Relaxed surfaces of SiO2 (P-4)

Miller indices refer to the conventional cell with roughly a = 9.6 Å, c = 6.5 Å. A slab's termination, or an adsorbate's site, needn't be the most stable one. Unless it was free, the lattice is the bulk crystal's, which may come from another functional.

A (110) slab (40 O and 20 Si atoms), relaxed in PBEsol with the first 22 atoms held:
60
Lattice="6.4182 0 0 0 13.5414 0 0 0 25.7021" pbc="T T F"
O 3.345 1.069 10.224
O 3.064 5.788 10.278
Si 3.975 7.117 10.509
Si 3.975 13.133 10.498
O 3.987 7.503 12.069
O 3.987 12.809 12.071
Si 3.975 7.179 13.642
Si 3.975 13.195 13.631
O 3.064 0.983 13.862
O 3.345 5.702 13.916
O 5.496 13.475 14.122
O 5.497 7.23 14.201
O 3.073 8.31 14.386
O 3.355 11.948 14.472
O 2.432 3.384 14.723
Si 2.443 4.958 15.047
O 0.921 5.517 14.996
Si 2.443 1.825 15.109
O 0.922 1.334 15.389
Si 0 0 15.455
Si 0 6.771 15.455
O 0.921 8.025 15.915
Si 3.981 0.419 6.891
Si 3.982 6.424 6.879
O 3.045 7.746 7.062
O 3.377 12.465 7.129
O 5.523 6.728 7.292
O 5.53 0.497 7.374
O 3.073 1.558 7.62
O 3.4 5.154 7.721
O 2.44 10.157 7.92
O 0.926 12.294 8.163
Si 2.438 8.603 8.328
Si 2.443 11.727 8.263
O 0.913 8.126 8.596
O 0.943 5.456 8.698
Si 0.01 6.781 8.661
Si 0.008 13.538 8.655
Si 2.442 4.946 9.046
O 0.919 1.245 9.132
Si 2.434 1.816 9.117
O 2.403 3.389 9.421
O 3.362 8.353 9.633
O 3.056 12.018 9.731
O 5.471 13.067 9.865
O 5.479 6.821 9.963
O 0.925 12.208 15.479
Si 2.439 11.722 15.813
Si 2.444 8.581 15.881
O 2.427 10.159 16.17
O 3.38 1.584 16.406
O 3.081 5.243 16.506
O 5.484 6.303 16.683
O 5.483 0.043 16.768
O 3.365 7.836 16.978
O 3.057 12.575 17.037
Si 3.979 0.36 17.327
Si 3.979 6.351 17.319
O 3.998 0.74 18.888
O 3.993 6.06 18.899

A (100) slab (40 O and 20 Si atoms), relaxed in PBEsol with the first 30 atoms held:
60
Lattice="6.4182 0 0 0 9.5752 0 0 0 31.8353" pbc="T T F"
O 3.987 2.912 11.646
O 3.345 0.333 11.678
Si 2.443 8.582 11.952
O 0.921 9.013 12.311
Si 3.975 1.57 12.529
O 5.497 1.211 12.961
O 3.073 7.731 13.19
Si 0 0 13.523
O 3.073 1.845 13.856
O 5.497 8.364 14.085
Si 3.975 8.005 14.516
O 0.921 0.562 14.734
Si 2.443 0.994 15.093
O 3.987 6.663 15.4
O 3.345 9.243 15.368
O 2.432 1.877 16.435
O 3.355 4.356 16.488
Si 3.975 5.833 16.776
Si 2.443 3.253 17.265
O 5.496 5.683 17.32
O 0.922 3.797 17.415
O 3.064 6.61 17.879
Si 0 4.788 18.311
O 3.064 2.965 18.742
O 0.922 5.778 19.206
O 5.496 3.892 19.301
Si 2.443 6.323 19.356
Si 3.975 3.742 19.845
O 3.355 5.219 20.133
O 2.432 7.698 20.186
O 2.943 4.166 6.79
O 2.566 1.404 7.451
O 5.549 4.963 7.655
Si 2.376 2.877 7.765
Si 3.948 4.888 7.82
O 3.468 6.277 8.513
O 1.05 3.428 8.574
Si 0.134 4.695 8.934
O 3.652 3.604 8.981
O 1.002 6.004 9.314
Si 2.494 6.35 9.829
O 5.652 4.438 10.286
Si 4.106 4.035 10.535
O 2.468 7.768 10.566
O 3.103 5.257 10.905
O 3.336 0.46 20.929
O 3.95 2.979 21.262
Si 2.322 8.821 21.299
O 0.779 9.235 21.547
Si 3.934 1.562 22.003
O 5.428 1.226 22.521
O 2.771 8.387 22.854
Si 6.293 9.489 22.898
O 2.957 1.487 23.316
O 5.375 8.223 23.253
Si 2.477 0.099 24.012
Si 4.054 7.668 24.067
O 0.877 0.177 24.179
O 3.869 6.195 24.384
O 3.485 8.956 25.042

A (102) slab (80 O and 40 Si atoms), relaxed in PBEsol with the first 45 atoms held:
120
Lattice="9.5752 0 0 0 20.1973 0 0 0 26.0186" pbc="T T F"
O 1.845 12.41 10.6
Si 0 2.04 10.835
O 7.731 11.779 10.811
O 7.698 9.13 11.023
O 6.663 14.165 10.975
Si 8.005 13.324 11.246
O 3.892 18.343 11.167
O 0.562 3.481 11.323
Si 6.323 8.347 11.297
O 0.333 10.432 11.55
O 5.683 16.466 11.797
O 5.219 9.373 11.915
Si 1.57 11.44 11.877
Si 3.253 6.364 11.962
O 9.013 1.184 12.093
O 2.965 7.962 12.081
O 1.877 5.574 12.215
O 2.912 10.605 12.169
O 6.61 7.143 12.355
Si 4.788 17.697 12.356
Si 3.742 9.298 12.595
Si 0.994 4.305 12.652
O 8.364 13.398 12.826
O 5.778 18.84 12.945
O 4.356 5.917 13.073
O 1.211 12.332 13.183
O 9.243 4.852 13.421
O 3.797 17.141 13.515
O 1.845 3.331 13.643
Si 5.833 6.387 13.57
Si 8.582 1.327 13.65
O 7.731 2.701 13.854
Si 0 13.158 13.877
O 6.663 5.086 14.018
O 7.698 0.051 14.066
O 3.892 9.264 14.21
Si 8.005 4.245 14.288
Si 6.323 19.465 14.34
O 0.562 14.599 14.366
O 0.333 1.354 14.593
O 5.683 7.387 14.84
Si 1.57 2.361 14.92
O 5.219 0.294 14.958
Si 3.253 17.482 15.005
O 9.013 12.302 15.136
O 9.495 10.517 6.331
O 5.313 16.166 7.224
O 3.891 15.86 7.4
O 0.065 19.936 7.621
O 7.191 18.291 7.735
Si 9.515 11.019 7.76
O 7.313 3.572 7.875
O 7.182 0.656 8.129
O 5.081 5.386 8.236
O 0.499 12.442 8.268
Si 5.951 17.343 8.263
Si 8.14 19.525 8.257
O 4.689 18.273 8.717
Si 7.162 2.145 8.761
Si 6.077 4.179 8.798
O 2.055 14.372 8.874
Si 3.285 15.423 8.918
O 8.979 10.207 9.051
O 2.201 19.251 9.235
Si 0.746 19.944 9.159
O 5.652 2.633 9.274
O 6.641 16.442 9.438
Si 1.011 13.322 9.542
O 2.605 16.758 9.534
Si 5.235 6.155 9.719
Si 3.347 18.193 9.656
O 8.883 19.281 9.744
O 1.033 1.164 9.934
O 8.27 2.277 9.914
O 5.775 7.681 9.899
O 4.487 14.934 9.885
O 6.383 5.056 10.19
O 9.266 13.901 10.328
O 3.809 6.027 10.48
Si 5.879 15.493 10.524
Si 8.579 10.406 10.619
O 1.274 6.086 15.136
O 2.945 19.075 15.134
O 2.893 1.512 15.223
O 1.959 16.608 15.33
Si 4.623 8.508 15.441
O 6.648 18.283 15.426
Si 3.742 0.205 15.653
Si 0.907 15.45 15.683
O 8.582 4.561 15.821
Si 0.593 4.856 16.134
O 4.438 17.057 16.086
O 1.313 3.407 16.156
O 9.145 16.18 16.244
O 3.092 7.947 16.353
O 2.225 10.848 16.375
Si 8.026 12.471 16.43
O 7.508 14.031 16.441
Si 1.582 7.008 16.452
O 5.159 9.476 16.543
O 6.762 11.497 16.455
O 1.434 14.332 16.748
Si 5.899 17.527 16.677
O 0.837 8.403 16.876
Si 2.133 9.386 17.075
Si 8.108 15.342 17.196
O 3.889 0.206 17.269
O 6.83 16.357 17.356
O 1.077 5.781 17.455
Si 5.758 10.736 17.57
O 9.139 12.294 17.623
O 4.396 11.773 17.688
Si 2.836 11.487 17.875
Si 0.607 13.513 17.911
O 5.637 18.583 17.894
O 9.103 14.725 18.415
O 2.576 9.924 18.542
O 1.904 12.662 18.542
Si 4.749 19.803 18.568
O 6.364 10.244 18.884

A (001) slab (40 O and 20 Si atoms), relaxed in PBEsol with the first 20 atoms held:
60
Lattice="9.5752 0 0 0 9.5752 0 0 0 26.5571" pbc="T T F"
O 4.356 2.965 10.845
O 5.219 6.61 10.845
O 9.243 1.845 10.855
O 0.333 7.731 10.855
Si 0.994 1.57 11.757
O 1.877 2.912 11.768
Si 3.253 3.742 11.757
Si 6.323 5.833 11.757
O 7.698 6.663 11.768
Si 8.582 8.005 11.757
O 0.562 1.211 13.279
O 3.797 3.892 13.278
O 5.778 5.683 13.278
O 9.013 8.364 13.279
Si 0 0 14.2
Si 4.788 4.788 14.2
O 8.364 0.562 15.121
O 5.683 3.797 15.122
O 3.892 5.778 15.122
O 1.211 9.013 15.121
O 0.106 0.214 6.251
O 4.96 4.938 6.251
Si 0.041 0.083 7.756
Si 4.855 4.843 7.757
O 8.388 0.559 8.704
O 5.672 3.81 8.704
O 3.912 5.761 8.707
O 1.195 9.025 8.705
Si 8.005 0.993 10.223
O 6.666 1.881 10.206
Si 5.833 3.254 10.223
Si 3.742 6.32 10.225
O 2.905 7.691 10.203
Si 1.568 8.582 10.224
O 1.846 0.333 11.128
O 6.611 4.357 11.134
O 2.963 5.219 11.136
O 7.729 9.241 11.124
O 7.317 2.379 16.603
Si 6.136 3.434 16.619
Si 3.431 6.13 16.619
O 2.22 7.148 16.608
Si 1.202 8.369 16.643
Si 8.176 1.039 16.684
O 9.33 7.893 17.142
O 0.071 1.689 17.33
O 2.881 4.735 17.29
O 6.658 4.799 17.318
O 4.825 2.797 17.386
O 4.706 6.743 17.413
O 2.009 9.539 17.595
O 7.462 9.513 17.605
Si 1.524 1.438 17.926
Si 3.788 3.747 18.194
Si 5.855 5.899 18.215
Si 8.204 8.223 18.427
O 2.527 2.542 18.523
O 6.999 6.994 18.608
O 4.779 4.78 19.073
O 8.982 8.648 19.692
